Relaxed structures: amorphous Ge40As25Se35

A learned potential made each cell by melting and quenching, and DFT then relaxed it at 0 K.

A cell of the glass, with its volume free (As24Ge39Se34), relaxed in r2SCAN+rVV10:
97
Lattice="13.558 0 0 0 13.558 0 0 0 13.558" pbc="T T T"
As 9.063 2.624 0.059
Ge 9.655 4.987 0.069
Se 12.035 11.115 0.296
Ge 2.054 4.157 0.367
Se 8.466 12.365 0.408
Ge 10.293 8.963 0.629
Ge 3.154 9.236 0.589
Se 7.995 6.507 0.839
Se 12.314 0.905 1.208
Ge 0.57 11.145 1.472
As 2.33 2.015 1.684
Se 4.963 11.983 1.734
Se 11.271 4.721 1.854
Se 1.175 5.652 1.946
As 7.734 2.628 2.124
Se 0.939 8.871 2.061
Ge 4.762 5.061 2.295
Ge 7.171 5.045 2.572
Ge 7.214 12.015 2.558
Ge 3.579 0.069 2.706
As 7.441 9.523 2.689
Ge 0.144 1.925 2.857
As 11.321 8.555 2.878
Se 4.082 7.235 3.043
As 9.764 2.088 3.422
Ge 1.501 12.418 3.402
Ge 3.53 3.231 3.504
As 10.409 6.356 3.454
Ge 0.133 4.3 3.73
Ge 9.457 9.645 4.079
Ge 8.67 13.458 4.087
Ge 5.977 8.106 4.271
Se 4.746 1.311 4.372
As 10.52 11.843 4.423
Ge 1.242 8.554 4.621
Se 2.679 10.692 4.628
Se 0.287 0.39 4.745
Se 7.268 6.123 4.714
Se 2.137 4.181 5.18
As 12.205 6.023 5.195
Se 8.912 3.319 5.284
Se 12.946 9.859 5.582
Se 6.522 11.759 5.691
As 9.092 8.464 6.224
Ge 10.825 4.305 6.349
As 7.831 0.119 6.442
Ge 11.532 8.14 6.484
Se 11.871 2.212 6.749
Ge 5.039 8.592 6.671
Ge 2.489 12.185 6.721
Ge 9.812 12.089 6.762
Se 3.083 7.209 7.001
Ge 4.727 11.099 7.138
Se 6.107 3.728 7.161
Ge 0.614 2.879 7.317
As 8.55 10.215 7.804
Se 11.926 12.417 7.815
As 9.581 5.461 8.113
Se 1.407 10.457 8.109
As 4.212 2.798 8.173
Se 6.289 7.544 8.459
Ge 8.003 3.595 8.765
Se 12.082 8.204 8.849
Se 0.018 4.964 8.917
Ge 9.578 1.458 8.977
Ge 4.117 6.702 9.105
Se 1.242 1.222 9.362
Ge 10.059 9.28 9.503
As 4.928 11.896 9.52
Ge 5.128 0.953 9.816
Ge 11.254 4.865 9.826
Ge 2.816 10.682 9.965
Ge 11.167 13.101 9.985
As 3.871 4.296 10.139
Ge 1.45 3.503 10.366
As 7.446 0.737 10.722
Se 10.951 2.661 10.668
Se 7.166 4.691 10.797
Ge 3.613 8.48 10.837
Se 8.849 7.757 10.944
As 6.686 10.772 10.912
Ge 13.43 0.041 11.055
Se 10.422 11.033 11.114
As 1.132 11.491 11.516
Ge 10.617 6.32 11.744
Ge 12.721 9.699 11.745
Se 3.725 1.399 11.785
Ge 7.146 2.725 12.126
Se 5.469 9.144 12.273
Se 1.951 7.848 12.388
As 0.215 3.567 12.459
As 6.573 12.723 12.539
Ge 0.6 1.157 13.178
Se 12.117 7.446 13.215
As 4.349 4.853 13.383
As 5.104 2.453 13.493
As 2.42 11.733 13.53

A cell of the glass, with its volume free (As26Ge41Se36), relaxed in r2SCAN+rVV10:
103
Lattice="14.077 0 0 0 14.077 0 0 0 14.077" pbc="T T T"
Se 3.445 14.052 0.131
Se 5.863 11.217 0.317
As 6.41 4.185 0.555
As 1.668 7.543 0.704
Ge 0.579 3.536 0.766
Ge 12.776 1.733 0.886
As 12.404 5.292 0.976
Ge 10.034 6.013 0.99
Se 13.938 13.568 1.074
Se 5.472 7.611 1.238
As 5.253 1.057 1.263
Ge 6.547 13.076 1.645
Ge 8.976 13.67 1.565
Ge 8.537 4.1 1.714
Ge 13.497 7.428 1.734
As 2.121 9.812 1.737
Ge 1.943 0.343 1.947
Se 12.463 9.593 1.932
Ge 4.682 9.794 1.923
As 9.298 1.871 2.569
Se 1.922 2.587 2.564
Se 9.483 7.703 2.587
As 11.668 2.118 3.058
Ge 13.948 12.248 3.361
As 10.125 12.426 3.35
Se 7.358 4.86 3.736
Se 2.162 13.002 3.84
As 6.13 10.273 3.928
Se 3.732 7.147 3.968
Ge 1.86 8.717 3.951
As 5.882 12.708 3.96
Ge 13.92 7.267 4.178
As 11.763 0.018 4.344
Ge 9.049 6.405 4.505
Ge 8.163 13.016 4.785
Ge 8.619 1.354 4.93
Se 10.803 5.02 5.372
As 12.085 8.462 5.357
Ge 7.224 3.246 5.688
Se 0.756 3.48 5.719
Se 4.872 3 5.777
Se 7.443 7.483 5.786
Ge 0.985 5.861 5.906
As 1.786 10.281 5.862
Se 10.652 1.2 6.165
Ge 3.282 6.64 6.244
Ge 5.334 10.248 6.291
Ge 13.685 9.598 6.814
Ge 11.748 6.565 6.979
Se 4.446 12.413 6.963
Se 8.618 12.417 7.003
Ge 3.436 8.93 7.146
Se 12.68 11.697 7.205
Ge 4.445 4.769 7.344
Ge 7.504 10.329 7.513
Se 8.27 4.015 7.637
Se 0.955 0.469 7.821
Ge 8.766 8.182 7.783
Ge 1.018 2.856 7.996
As 13.904 6.055 8
Ge 6.47 5.201 8.708
As 0.114 8.322 8.856
Se 5.986 0.895 9.05
As 3.068 3.701 9.097
Ge 2.214 11.497 9.114
Ge 5.483 12.616 9.092
Se 10.74 6.272 9.216
Se 6.872 7.446 9.306
Se 3.419 9.335 9.448
As 13.176 3.102 9.527
Se 11.428 13.861 9.534
Ge 12.319 11.632 9.582
Ge 13.615 0.707 9.789
Se 7.047 11.031 9.757
Ge 8.472 0.883 9.966
Ge 12.048 8.088 10.068
Se 10.618 10.009 10.134
As 2.054 5.693 10.204
Ge 3.671 1.036 10.308
Se 3.837 12.542 10.831
Ge 6.59 4.165 10.946
Ge 0.367 11.423 10.904
Se 8.748 3.165 11.049
Ge 0.332 4.257 11.344
Se 0.609 13.753 11.617
As 4.993 2.586 11.968
Se 8.07 13.497 11.994
Se 3.512 5.981 12.066
As 12.634 7.555 12.428
As 12.367 5.126 12.515
As 0.915 8.278 12.476
Se 1.584 2.646 12.643
Ge 7.025 5.73 12.783
As 9.324 6.664 12.756
As 6.023 8.011 13.009
As 14.042 10.453 13.1
Se 11.731 12.417 13.093
Se 8.347 8.81 13.183
Se 11.055 1.911 13.268
Ge 9.926 13.852 13.4
As 6.76 1.957 13.539
Ge 3.556 4.003 13.536
Ge 11.491 9.986 13.599

A cell of the glass, with its volume free (As24Ge39Se34), relaxed in r2SCAN+rVV10:
97
Lattice="13.6063 0 0 0 13.6063 0 0 0 13.6063" pbc="T T T"
Se 12.252 3.56 0.098
Se 2.783 12.237 0.191
As 7.93 9.839 0.259
Se 10.924 13.361 0.271
Ge 7.204 3.428 0.618
Ge 0.953 3.008 0.673
Ge 3.421 8.633 0.711
Ge 13.01 6.046 0.794
Se 7.167 0.972 0.918
Se 1.775 5.219 0.956
Se 1.087 8.788 1.118
Ge 4.495 10.866 1.185
Ge 0.895 11.218 1.25
Ge 6.511 6.912 1.481
Ge 9.338 11.708 1.472
Ge 3.692 1.677 2.139
Se 11.154 10.133 2.247
As 9.933 6.039 2.311
Ge 11.87 0.795 2.427
As 7.363 9.032 2.53
As 1.139 1.53 2.571
Se 4.241 7.126 2.617
As 9.919 2.392 2.65
As 7.661 4.983 2.678
Ge 7.975 1.029 3.151
Se 5.038 3.415 3.17
Ge 9.641 8.362 3.217
Ge 6.03 11.396 3.182
Se 0.852 11.636 3.578
Ge 12.079 12.165 3.643
Se 13.201 5.323 3.732
Se 4.501 0.046 3.822
Se 8.752 12.481 3.866
Ge 0.424 3.143 4.279
Ge 10.918 5.243 4.458
As 6.031 1.756 4.639
Ge 4.283 8.388 4.755
As 10.21 2.944 5.011
Se 4.905 10.565 5.231
Se 12.323 1.903 5.481
Se 6.295 6.996 5.592
As 2.053 7.956 5.713
As 9.825 8.794 5.674
Se 2.123 3.569 5.861
As 12.266 9.198 5.965
Ge 12.187 11.681 6.036
As 4.69 5.097 6.064
Se 2.146 0.02 6.376
As 9.846 6.439 6.382
Se 6.587 13.102 6.984
Se 10.222 12.504 7.082
Ge 3.179 6.499 7.444
As 2.258 9.832 7.375
Ge 0.754 11.863 7.433
As 6.26 3.817 7.511
Ge 0.978 2.152 7.581
Se 13.262 5.458 7.581
Ge 4.252 0.001 7.68
Se 7.525 9.961 7.828
Ge 6.608 7.808 7.886
Ge 11.403 6.71 8.385
As 11.957 9.188 8.403
Ge 4.695 2.222 8.581
Se 8.991 2.076 8.938
Se 4.487 7.94 8.903
As 0.754 8.746 8.991
Ge 7.462 0.246 9.113
Ge 1.385 6.155 9.123
As 8.115 6.255 9.073
Se 2.612 3.015 9.277
Ge 11.118 11.929 9.25
Se 3.977 12.12 9.5
As 6.181 4.934 9.745
Ge 1.543 12.313 9.845
Ge 7.552 10.074 10.218
Se 12.371 1.442 10.497
Se 8.816 12.246 10.467
As 5.806 1.263 10.638
Ge 7.513 3.053 10.61
Ge 11.375 5.907 10.825
Ge 8.02 7.695 11.049
As 1.273 10.101 11.041
Ge 12.828 3.74 11.239
As 5.371 10.182 11.395
Ge 1.539 5.048 11.469
Ge 0.669 0.392 11.575
Se 12.576 10.467 11.822
Se 13.36 6.919 11.866
Se 10.043 7.369 12.231
As 2.132 2.224 12.334
Se 8.874 3.618 12.456
Se 3.857 7.147 12.501
Ge 6.153 8.113 12.629
Se 5.084 3.754 13.155
As 6.268 11.579 13.22
Ge 13.06 12.401 13.184
Ge 4.321 1.31 13.303

A cell of the glass, with its volume free (As26Ge41Se36), relaxed in r2SCAN+rVV10:
103
Lattice="14.012 0 0 0 14.012 0 0 0 14.012" pbc="T T T"
Se 3.592 5.88 0.042
Ge 12.719 7.835 0.191
Ge 8.744 3.618 0.25
Se 8.76 11.638 0.299
Se 5.603 9.101 0.372
Ge 9.004 9.11 0.439
Se 6.439 4.086 0.536
Ge 5.255 2.118 1.262
Ge 2.787 2.762 1.349
Ge 2.267 12.924 1.433
Ge 0.214 11.372 1.539
Se 13.743 4.872 1.58
As 9.845 4.938 2.06
As 1.573 9.288 2.053
Ge 4.04 9.681 2.081
Ge 6.444 12.967 2.258
Ge 2.706 5.085 2.443
Se 10.688 13.812 2.43
Ge 11.927 3.606 2.535
Se 12.12 7.996 2.538
Ge 10.41 9.669 2.497
Ge 12.828 1.117 2.619
Se 2.068 0.919 2.731
Se 4.024 11.984 2.842
Se 6.201 1.196 3.237
Ge 11.414 11.808 3.497
Se 5.153 8.276 3.647
Se 4.878 4.62 3.664
Ge 1.084 7.425 3.842
Se 13.727 11.739 3.92
Se 8.627 4.038 3.963
Se 8.992 8.787 4.269
Se 1.56 3.402 4.705
Se 12.23 4.818 4.763
Ge 3.194 8.096 5.004
As 9.116 0.215 5.101
Se 12.989 1.099 5.186
Se 6.257 11.579 5.181
Ge 8.424 10.66 5.537
Ge 10.3 3.706 5.627
Ge 3.613 4.192 5.582
As 10.324 12.183 5.789
As 13.833 8.241 6.029
As 10.921 1.422 6.319
Se 4.01 0.478 6.359
Ge 13.781 3.473 6.377
Se 3.455 9.962 6.484
As 7.283 2.707 6.698
As 3.2 6.321 6.749
Se 6.434 6.093 6.941
Ge 5.955 13.251 6.905
Ge 4.837 2.602 7.084
Se 0.691 12.147 7.102
As 0.77 6.287 7.213
As 8.003 0.455 7.344
Ge 1.219 9.822 7.284
Se 10.013 6.948 7.589
As 8.108 9.635 7.722
Ge 9.977 4.619 7.926
Ge 7.825 7.247 8.448
As 10.73 12.661 8.406
As 7.837 3.777 8.899
Ge 4.761 6.34 8.903
Ge 13.18 12.368 8.871
Ge 10.026 10.436 9.032
Se 5.285 12.449 9.075
Se 1.815 3.262 9.221
Ge 4.225 3.774 9.178
As 13.406 0.799 9.301
Se 11.832 8.955 9.331
Ge 6.553 10.496 9.39
Se 11.84 4.359 9.455
As 1.847 0.86 9.599
As 0.529 6.998 9.621
As 1.399 9.338 9.702
Se 9.106 1.957 9.948
As 5.172 8.797 10.449
As 13.344 10.468 10.514
As 6.956 7.121 10.733
As 2.611 6.499 10.95
Se 8.485 10.481 10.924
Ge 10.493 3.481 11.218
Se 4.919 3.012 11.34
Se 10.735 12.855 11.275
Ge 12.479 0.444 11.565
Ge 7.39 0.846 11.927
Ge 1.967 0.853 12.103
Ge 3.031 4.304 12.141
Se 3.32 11.407 12.102
Se 9.258 5.123 12.4
Ge 5.48 10.457 12.408
Ge 7.372 12.284 12.384
Se 0.155 13.396 12.827
As 11.478 2.172 13.005
Se 11.041 9.229 12.958
Ge 1.446 6.662 13.145
As 1.368 2.903 13.26
Ge 13.188 5.398 13.262
Ge 3.506 13.418 13.366
Ge 11.258 11.694 13.574
As 9.259 1.279 13.747
As 0.912 8.99 13.727
As 5.764 0.056 13.976

A cell of the glass, with its volume free (As24Ge39Se34), relaxed in r2SCAN+rVV10:
97
Lattice="13.5181 0 0 0 13.5181 0 0 0 13.5181" pbc="T T T"
Se 11.642 12.085 0.038
As 10.565 2.026 0.205
Ge 7.434 7.376 0.413
As 1.567 1.404 0.628
Se 5.213 8.014 0.633
As 11.722 4.137 0.753
Ge 12.567 0.67 0.918
Ge 3.663 3.096 0.887
Se 7.648 3.546 0.965
Se 0.119 7.061 1.21
Se 2.878 10.001 1.63
Se 4.819 0.489 2.047
Ge 2.408 13.271 2.426
As 10.561 7.449 2.46
Ge 1.049 8.812 2.525
Ge 10 1.648 2.6
Se 8.163 7.169 2.658
Se 8.658 13.188 2.718
Se 4.435 4.292 2.821
Ge 1.146 5.405 2.796
Ge 10.715 4.985 2.858
Ge 4.679 8.919 2.905
Se 12.929 10.476 2.984
As 6.39 10.794 3.226
Se 12.24 1.056 3.281
As 8.76 3.586 3.66
As 5.215 12.764 4.065
Se 1.668 7.383 4.331
Se 2.028 1.402 4.386
Se 12.601 4.661 4.35
Ge 4.338 2.625 4.651
Ge 7.486 0.08 4.773
Ge 4.287 6.729 4.794
As 10.539 8.15 5.139
Ge 12.237 9.894 5.193
As 2.172 10.683 5.246
Se 10.772 11.734 5.348
As 6.488 10.124 5.606
Ge 8.575 2.188 5.673
Se 2.999 4.513 5.838
Se 6.843 6.11 5.793
Ge 11.937 6.352 5.965
Ge 2.22 13.105 6.032
Se 10.586 1.265 6.586
Ge 4.159 10.196 6.623
As 7.34 12.112 6.805
As 0.36 9.797 7.032
Se 10.136 5.261 7.121
Se 0.108 13.214 7.126
Se 3.963 7.874 7.185
As 0.322 7.156 7.334
Ge 9.554 11.127 7.293
As 9.462 8.629 7.4
As 4.233 0.015 7.47
Ge 6.785 8.06 7.496
Se 7.23 2.636 7.583
Se 13.445 3.561 7.707
Ge 6.229 4.779 7.673
Ge 11.109 3.218 7.793
Ge 3.806 4.236 8.043
Ge 3.03 1.861 8.605
As 3.353 11.513 8.598
Ge 0.544 1.431 8.72
Ge 12.289 6.747 9.333
Se 7.059 6.297 9.375
Ge 2.097 8.145 9.436
As 10.412 12.11 9.458
As 10.286 8.188 9.69
Ge 3.1 5.787 9.769
As 11.802 10.106 9.779
Se 6.884 0.361 9.989
Se 10.199 3.062 9.965
Se 6.88 10.03 10.233
Ge 4.675 10.955 10.597
Ge 8.218 11.993 10.621
Ge 12.725 0.876 10.749
Ge 11.933 4.571 10.654
Se 3.586 2.03 10.994
As 0.931 12.476 10.953
Se 0.248 7.452 11.213
Se 6.454 4.02 11.265
Ge 2.113 4.121 11.303
Ge 5.12 6.338 11.261
Se 3.393 9.078 11.338
As 0.008 3.081 11.934
Ge 12.488 9.39 12.051
Ge 2.572 0.104 12.283
Ge 6.37 0.287 12.338
As 10.548 5.514 12.586
Ge 8.008 5.165 12.81
As 4.556 12.189 12.779
Se 8.801 9.068 13.011
Se 8.322 12.538 12.955
As 0.32 11.23 13.066
Ge 5.863 2.579 13.183
Se 3.003 5.145 13.259
Ge 10.838 7.912 13.446

A cell of the glass, with its volume free (As26Ge41Se36), relaxed in r2SCAN+rVV10:
103
Lattice="13.8756 0 0 0 13.8756 0 0 0 13.8756" pbc="T T T"
As 4.938 3.001 0.264
Ge 5.417 6.859 0.269
Ge 10.002 8.107 0.303
Ge 6.684 11.54 0.273
As 0.659 4.158 0.384
Ge 10.683 3.863 0.496
As 4.868 13.226 0.614
As 10.698 11.983 1.005
Ge 13.62 0.765 1.402
As 9.188 2.031 1.408
Se 1.845 2.187 1.45
As 9.705 5.941 1.421
Se 13.412 7.411 1.401
Se 3.616 5.741 1.694
Se 1.242 12.512 1.655
Se 12.693 3.505 1.81
Se 3.604 9.786 1.95
Ge 6.055 9.901 1.994
Ge 9.392 9.896 2.035
Se 6.94 7.739 2.124
As 5.484 1.783 2.39
Ge 10.226 0.036 2.504
Ge 11.51 6.763 2.833
Se 7.226 4.984 3.249
Ge 2.639 7.656 3.271
As 13.616 11.539 3.28
Ge 7.673 2.549 3.495
Ge 4.911 4.985 3.632
Ge 12.433 13.738 3.698
Se 10.832 8.848 3.78
Ge 1.805 2.964 3.872
As 1.79 12.736 4.063
Ge 0.799 5.402 4.188
As 4.274 2.701 4.344
Se 6.209 10.639 4.285
Ge 8.706 11.065 4.341
Se 8.485 13.646 4.278
Se 10.918 3.096 4.451
Ge 12.195 5.164 4.648
As 0.563 0.918 4.791
Se 4.366 6.896 5.013
Ge 6.681 8.255 5.234
Se 2.311 9.598 5.453
Se 11.646 12.824 6.044
As 7.516 3.091 6.242
Se 4.27 12.979 6.176
Ge 9.681 0.402 6.439
Se 1.243 5.819 6.635
Se 11.273 6.179 6.598
Se 9.172 10.073 6.555
Ge 10.057 3.016 6.78
Ge 1.187 8.257 7.024
Ge 13.34 0.544 7.135
Se 2.787 2.416 7.419
Se 5.473 9.145 7.374
Ge 3.51 10.9 7.369
As 7.594 13.119 7.405
As 6.349 4.849 7.581
Se 12.906 9.047 7.592
As 1.072 12.497 7.659
Ge 3.05 0.072 8.007
Ge 6.967 1.516 8.044
Ge 4.956 2.928 8.35
Ge 12.997 5.67 8.281
Ge 7.561 9.926 8.251
Se 12.557 3.332 8.694
Se 8.202 7.733 8.942
Se 2.243 8.598 9.147
Ge 3.637 5.805 9.203
As 7.796 4.732 9.626
As 7.341 11.979 9.596
Ge 0.055 9.542 9.735
As 13.865 12.045 9.829
Se 8.097 2.367 9.998
Ge 1.202 5.52 9.972
As 4.444 0.002 10.09
As 0.666 3.043 10.075
Se 10.666 0.052 10.156
As 4.221 11.401 10.295
Se 10.904 10.289 10.454
Se 4.209 3.514 10.602
Se 11.383 6.6 10.597
Ge 9.696 8.268 10.64
Ge 9.401 12.105 10.979
Se 4.718 7.001 11.064
Ge 1.988 12.029 11.168
Ge 6.016 5.006 11.333
Se 2.557 0.463 11.561
Ge 13.094 8.014 11.592
As 11.069 3.489 12.006
Se 0.925 6.454 12.183
Ge 13.465 2.992 12.281
Ge 10.761 1.031 12.454
Se 8.29 8.209 12.511
As 4.692 11.273 12.774
Se 13.597 0.601 12.864
As 5.779 1.015 12.883
Se 1.202 10.579 12.871
Ge 8.283 1.113 13.155
Ge 3.301 9.178 13.344
Ge 8.821 12.56 13.41
As 6.746 4.669 13.677
As 12.311 8.942 13.756
